Relaxed structures from a DFT study of Cl on C's site in SiC (P63mc); 4H polytype, hexagonal (h) C site

They can include metastable forms, forms that only their symmetry keeps from distorting, and reference structures, such as a clean host or a free molecule. Many lattices were held, and may come from another functional.

A supercell with the defect (35 C, 1 Cl and 36 Si atoms, charge +3), relaxed in r2SCAN:
72
Lattice="9.228 0 0 4.614 7.9917 0 0 0 10.0714" pbc="T T T"
Si 4.615 2.657 0.004
Si 6.159 5.331 0.005
Si 12.299 5.331 0.005
C 3.077 0 1.893
C 6.153 0 1.893
C 1.556 2.673 1.857
C 4.615 2.666 1.889
C 7.674 2.674 1.857
C 3.079 5.327 1.889
C 6.151 5.327 1.889
C 9.229 5.328 1.893
C 4.615 7.972 1.857
Si 9.229 1.776 2.103
Si 3.087 1.77 2.495
Si 6.142 1.77 2.495
Si 4.615 4.44 2.509
Si 7.691 4.452 2.495
Si 10.767 4.452 2.495
Si 6.163 7.097 2.495
Si 9.229 7.104 2.516
Si 12.295 7.097 2.495
C 3.088 1.768 4.403
C 6.142 1.768 4.403
Cl 9.229 1.776 4.397
C 4.615 4.44 4.411
C 7.692 4.453 4.403
C 10.766 4.453 4.403
C 6.165 7.098 4.403
C 9.229 7.104 4.41
C 12.293 7.098 4.403
Si 4.615 2.67 5.044
Si 3.082 5.325 5.044
Si 6.148 5.325 5.044
Si 9.229 5.344 5.057
Si 7.705 7.983 5.057
Si 10.752 7.983 5.057
Si 1.839 2.837 5.168
Si 7.391 2.837 5.168
Si 4.615 7.645 5.168
C 1.545 2.667 6.948
C 4.615 2.662 6.925
C 7.685 2.667 6.948
C 3.075 5.328 6.925
C 6.154 5.329 6.925
C 9.229 5.333 6.924
C 4.615 7.984 6.948
C 7.696 7.989 6.924
C 10.762 7.989 6.924
Si 1.562 0.874 7.56
Si 4.615 0.884 7.568
Si 7.667 0.874 7.56
Si 3.104 3.568 7.588
Si 6.125 3.568 7.588
Si 9.229 3.579 7.56
Si 4.615 6.184 7.588
Si 7.694 6.217 7.567
Si 10.764 6.217 7.567
C 1.541 0.886 9.437
C 7.688 0.887 9.437
C 9.229 3.554 9.437
C 4.615 0.888 9.453
C 3.09 3.559 9.454
C 6.14 3.559 9.454
C 4.615 6.201 9.454
C 7.69 6.215 9.453
C 10.767 6.215 9.453
Si 1.556 2.673 10.016
Si 7.674 2.674 10.016
Si 4.615 7.972 10.016
Si 9.229 5.334 10.069
Si 7.696 7.989 10.069
Si 10.762 7.989 10.069

A supercell with the defect (127 C, 1 Cl and 128 Si atoms, charge +3), relaxed in r2SCAN:
256
Lattice="12.304 0 0 6.152 10.6556 0 0 0 20.1428" pbc="T T T"
C 3.076 0 1.89
C 6.153 0 1.885
C 9.229 0.001 1.89
C 1.555 2.674 1.854
C 4.614 2.666 1.881
C 7.689 2.667 1.881
C 10.748 2.675 1.854
C 3.078 5.327 1.881
C 6.152 5.327 1.882
C 9.225 5.327 1.88
C 12.304 5.328 1.89
C 4.616 7.989 1.881
C 7.688 7.989 1.88
C 10.766 7.992 1.884
C 13.842 7.992 1.885
C 6.153 10.634 1.853
Si 12.304 1.776 2.091
Si 3.093 1.773 2.493
Si 6.153 1.774 2.503
Si 9.212 1.774 2.493
Si 4.619 4.443 2.507
Si 7.687 4.443 2.507
Si 10.762 4.458 2.491
Si 13.848 4.457 2.492
Si 6.153 7.099 2.506
Si 9.232 7.106 2.502
Si 12.305 7.112 2.511
Si 15.378 7.106 2.502
Si 7.703 9.755 2.491
Si 10.773 9.765 2.511
Si 13.838 9.766 2.512
Si 16.908 9.755 2.492
C 3.1 1.775 4.405
C 6.154 1.769 4.403
C 9.208 1.777 4.406
Cl 12.302 1.774 4.4
C 4.618 4.443 4.409
C 7.689 4.444 4.409
C 10.76 4.465 4.404
C 13.852 4.463 4.405
C 6.154 7.102 4.409
C 9.238 7.11 4.402
C 12.307 7.106 4.409
C 15.374 7.11 4.403
C 7.707 9.75 4.404
C 10.768 9.77 4.409
C 13.846 9.771 4.41
C 16.907 9.75 4.405
Si 4.659 2.674 5.045
Si 7.647 2.674 5.045
Si 6.152 5.328 5.044
Si 3.107 5.362 5.045
Si 9.197 5.363 5.045
Si 4.601 7.949 5.045
Si 7.705 7.948 5.045
Si 10.773 7.996 5.043
Si 13.839 7.997 5.043
Si 12.306 10.651 5.043
Si 12.305 5.35 5.056
Si 9.248 10.646 5.056
Si 15.365 10.647 5.056
Si 1.856 2.849 5.173
Si 10.449 2.852 5.172
Si 6.156 10.287 5.172
C 6.153 0 6.923
C 1.546 2.669 6.95
C 4.617 2.664 6.926
C 7.687 2.665 6.927
C 10.758 2.67 6.95
C 3.078 5.331 6.926
C 6.152 5.328 6.927
C 9.226 5.331 6.926
C 12.304 5.333 6.926
C 4.613 7.988 6.927
C 7.692 7.988 6.927
C 10.767 7.992 6.923
C 13.842 7.992 6.923
C 6.153 10.645 6.95
C 9.232 10.653 6.926
C 15.377 10.654 6.926
Si 1.56 0.874 7.577
Si 4.622 0.885 7.57
Si 7.682 0.886 7.57
Si 10.743 0.875 7.577
Si 3.11 3.571 7.603
Si 6.151 3.555 7.574
Si 9.192 3.571 7.603
Si 12.303 3.578 7.578
Si 4.617 6.213 7.574
Si 7.685 6.212 7.574
Si 10.763 6.224 7.57
Si 13.844 6.224 7.57
Si 6.151 8.838 7.603
Si 9.233 8.872 7.57
Si 12.304 8.879 7.566
Si 15.374 8.873 7.57
C 1.536 0.886 9.449
C 10.765 0.887 9.449
C 12.302 3.55 9.449
C 12.302 8.878 9.449
C 4.612 0.887 9.451
C 7.688 0.887 9.451
C 3.077 3.552 9.466
C 6.15 3.55 9.455
C 9.223 3.552 9.466
C 4.612 6.214 9.455
C 7.688 6.214 9.455
C 10.763 6.214 9.451
C 13.841 6.214 9.451
C 6.15 8.874 9.466
C 9.226 8.877 9.451
C 15.379 8.878 9.451
Si -0.001 -0.001 10.087
Si 1.537 2.663 10.087
Si 4.618 2.66 10.09
Si 7.684 2.66 10.09
Si 10.765 2.663 10.087
Si 6.151 5.327 10.087
Si 9.227 5.333 10.09
Si 12.303 5.332 10.084
Si 15.379 5.333 10.09
Si 7.695 7.988 10.09
Si 10.767 7.992 10.083
Si 13.839 7.992 10.083
Si 16.912 7.988 10.09
Si 9.231 10.652 10.084
Si 12.303 10.653 10.082
Si 15.375 10.653 10.084
C 0 0 11.961
C 3.076 0 11.96
C 6.152 0 11.96
C 9.228 0 11.96
C 1.538 2.664 11.961
C 4.615 2.663 11.965
C 7.689 2.663 11.965
C 10.766 2.664 11.961
C 3.076 5.329 11.965
C 6.152 5.328 11.964
C 9.228 5.329 11.965
C 12.304 5.328 11.96
C 4.613 7.991 11.965
C 7.691 7.991 11.965
C 10.766 7.992 11.961
C 13.842 7.992 11.961
Si 3.078 1.776 12.594
Si 6.153 1.775 12.596
Si 9.228 1.776 12.594
Si 12.305 1.777 12.594
Si 4.615 4.441 12.596
Si 7.69 4.441 12.596
Si 10.767 4.442 12.594
Si 13.843 4.442 12.594
Si 6.153 7.104 12.596
Si 9.231 7.105 12.596
Si 12.305 7.106 12.593
Si 15.379 7.105 12.596
Si 7.692 9.768 12.594
Si 10.768 9.768 12.593
Si 13.842 9.768 12.593
Si 16.918 9.768 12.594
C 3.078 1.777 14.482
C 6.154 1.777 14.484
C 9.23 1.777 14.482
C 12.306 1.778 14.482
C 4.616 4.442 14.484
C 7.692 4.442 14.484
C 10.768 4.442 14.482
C 13.844 4.442 14.482
C 6.154 7.106 14.484
C 9.231 7.106 14.484
C 12.306 7.106 14.483
C 15.381 7.106 14.484
C 7.693 9.769 14.482
C 10.769 9.769 14.483
C 13.844 9.769 14.483
C 16.92 9.769 14.482
Si 0.001 0 15.098
Si 3.079 0 15.1
Si 6.153 0 15.104
Si 9.228 0 15.1
Si 1.54 2.665 15.098
Si 4.616 2.664 15.101
Si 7.69 2.664 15.101
Si 10.766 2.665 15.098
Si 3.077 5.33 15.101
Si 6.153 5.329 15.103
Si 9.229 5.33 15.101
Si 12.305 5.331 15.1
Si 4.614 7.992 15.101
Si 7.692 7.992 15.101
Si 10.768 7.993 15.104
Si 13.843 7.993 15.104
C 6.153 0 16.994
C 9.226 -0.001 16.99
C 1.54 2.665 16.989
C 4.616 2.663 16.99
C 7.689 2.663 16.99
C 10.765 2.665 16.989
C 6.152 5.328 16.993
C 9.229 5.33 16.99
C 12.304 5.331 16.99
C 15.38 5.33 16.99
C 4.612 7.991 16.99
C 7.693 7.991 16.99
C 10.767 7.992 16.994
C 13.842 7.992 16.994
C 6.153 10.654 16.989
C 9.231 10.654 16.99
Si 1.541 0.885 17.599
Si 4.615 0.887 17.614
Si 7.688 0.887 17.614
Si 10.762 0.886 17.599
Si 3.082 3.555 17.602
Si 6.151 3.552 17.613
Si 9.221 3.555 17.601
Si 12.304 3.556 17.599
Si 4.614 6.215 17.613
Si 7.689 6.215 17.613
Si 10.765 6.217 17.614
Si 13.842 6.217 17.614
Si 6.152 8.872 17.601
Si 9.229 8.878 17.614
Si 12.304 8.879 17.617
Si 15.379 8.879 17.614
C 1.539 0.885 19.504
C 4.613 0.886 19.516
C 7.688 0.887 19.516
C 10.762 0.885 19.504
C 3.087 3.558 19.503
C 6.15 3.551 19.514
C 9.213 3.558 19.502
C 12.302 3.554 19.504
C 4.613 6.214 19.514
C 7.687 6.213 19.513
C 10.764 6.215 19.516
C 13.841 6.215 19.516
C 6.151 8.863 19.502
C 9.226 8.878 19.516
C 12.302 8.878 19.517
C 15.378 8.878 19.516
Si 1.558 2.675 20.066
Si 4.619 2.663 20.124
Si 7.683 2.663 20.124
Si 10.745 2.675 20.066
Si 3.078 5.333 20.124
Si 6.151 5.327 20.128
Si 9.224 5.333 20.124
Si 12.303 5.334 20.124
Si 4.61 7.986 20.124
Si 7.693 7.986 20.124
Si 10.767 7.992 20.13
Si 13.839 7.992 20.13
Si 6.151 10.631 20.066
Si 9.233 10.652 20.124
Si 12.304 10.653 20.13
Si 15.374 10.652 20.124

A supercell with the defect (35 C, 1 Cl and 36 Si atoms, charge +3), relaxed in HSE06 with r2SCAN's correction to the forces for the k-mesh:
72
Lattice="9.2062 0 0 4.6031 7.9728 0 0 0 10.0483" pbc="T T T"
Si 4.601 2.649 0.001
Si 6.141 5.317 0.001
Si 12.267 5.317 0.001
C 1.553 2.667 1.85
C 4.604 7.952 1.85
C 3.069 0 1.885
C 6.138 0 1.885
C 4.604 2.66 1.881
C 7.655 2.668 1.85
C 3.071 5.314 1.881
C 6.136 5.314 1.882
C 9.207 5.315 1.885
Si 9.209 1.774 2.093
Si 3.083 1.768 2.485
Si 6.13 1.768 2.485
Si 4.606 4.431 2.5
Si 7.675 4.443 2.485
Si 10.744 4.444 2.485
Si 6.151 7.083 2.485
Si 9.209 7.089 2.506
Si 12.268 7.083 2.485
C 3.086 1.77 4.388
C 6.134 1.769 4.388
Cl 9.213 1.778 4.384
C 4.61 4.436 4.396
C 7.681 4.448 4.388
C 10.746 4.449 4.388
C 6.157 7.088 4.388
C 9.213 7.093 4.395
C 12.269 7.088 4.388
Si 4.607 2.667 5.027
Si 3.077 5.316 5.027
Si 6.136 5.316 5.027
Si 9.21 5.336 5.041
Si 7.69 7.968 5.041
Si 10.729 7.968 5.041
Si 1.838 2.834 5.153
Si 7.376 2.834 5.153
Si 4.607 7.631 5.153
C 1.542 2.661 6.93
C 4.605 2.656 6.904
C 7.667 2.661 6.93
C 3.069 5.316 6.904
C 6.14 5.317 6.904
C 9.208 5.321 6.905
C 4.604 7.966 6.93
C 7.678 7.97 6.905
C 10.737 7.97 6.905
Si 1.556 0.87 7.54
Si 4.602 0.881 7.546
Si 7.647 0.87 7.54
Si 9.205 3.568 7.54
Si 7.673 6.201 7.546
Si 10.736 6.201 7.546
Si 3.095 3.558 7.567
Si 6.108 3.558 7.567
Si 4.602 6.167 7.567
C 1.531 0.88 9.414
C 4.597 0.882 9.427
C 7.664 0.88 9.414
C 3.077 3.546 9.428
C 6.119 3.546 9.428
C 9.201 3.541 9.414
C 4.597 6.181 9.428
C 7.666 6.196 9.427
C 10.736 6.196 9.427
Si 1.549 2.666 9.99
Si 7.652 2.666 9.99
Si 9.204 5.319 10.042
Si 4.6 7.951 9.99
Si 7.674 7.968 10.042
Si 10.733 7.968 10.042

A supercell with the defect (35 C, 1 Cl and 36 Si atoms, charge +3), relaxed in PBEsol with r2SCAN's correction to the forces for the k-mesh:
72
Lattice="9.2371 0 0 4.6185 7.9995 0 0 0 10.0796" pbc="T T T"
Si 4.616 2.657 0.001
Si 6.161 5.335 0.001
Si 12.307 5.334 0.001
C 3.08 -0.001 1.89
C 6.158 -0.001 1.89
C 1.56 2.678 1.856
C 4.619 2.669 1.887
C 7.678 2.678 1.856
C 3.082 5.331 1.887
C 6.157 5.332 1.887
C 9.238 5.333 1.89
C 4.619 7.976 1.856
Si 9.24 1.78 2.096
Si 3.093 1.774 2.493
Si 6.15 1.774 2.493
Si 4.622 4.446 2.507
Si 7.7 4.459 2.493
Si 10.78 4.459 2.493
Si 6.172 7.106 2.493
Si 9.24 7.113 2.514
Si 12.309 7.106 2.493
C 3.098 1.774 4.4
C 6.154 1.774 4.4
Cl 9.244 1.784 4.395
C 4.626 4.451 4.409
C 7.708 4.466 4.4
C 10.78 4.466 4.4
C 6.18 7.113 4.4
C 9.244 7.117 4.409
C 12.309 7.113 4.4
Si 4.622 2.677 5.043
Si 3.088 5.334 5.043
Si 6.157 5.334 5.043
Si 9.241 5.355 5.056
Si 7.717 7.995 5.056
Si 10.765 7.995 5.056
Si 1.846 2.846 5.17
Si 7.399 2.846 5.171
Si 4.623 7.654 5.171
C 4.62 2.664 6.926
C 6.161 5.334 6.925
C 9.239 5.339 6.927
C 12.315 5.334 6.925
C 7.704 7.997 6.927
C 10.773 7.997 6.927
C 1.546 2.669 6.954
C 7.694 2.669 6.955
C 4.62 7.994 6.955
Si 1.562 0.873 7.564
Si 4.617 0.883 7.57
Si 7.673 0.873 7.564
Si 3.105 3.569 7.589
Si 6.129 3.569 7.59
Si 9.236 3.58 7.564
Si 4.617 6.188 7.59
Si 7.699 6.221 7.57
Si 10.772 6.221 7.57
C 1.536 0.882 9.444
C 7.689 0.882 9.444
C 9.231 3.553 9.444
C 4.612 0.884 9.456
C 3.087 3.558 9.458
C 6.138 3.558 9.458
C 4.612 6.201 9.458
C 7.691 6.216 9.456
C 10.771 6.217 9.456
Si 1.553 2.674 10.022
Si 7.678 2.674 10.022
Si 4.615 7.978 10.022
Si 9.234 5.337 10.074
Si 7.7 7.995 10.074
Si 10.768 7.995 10.074
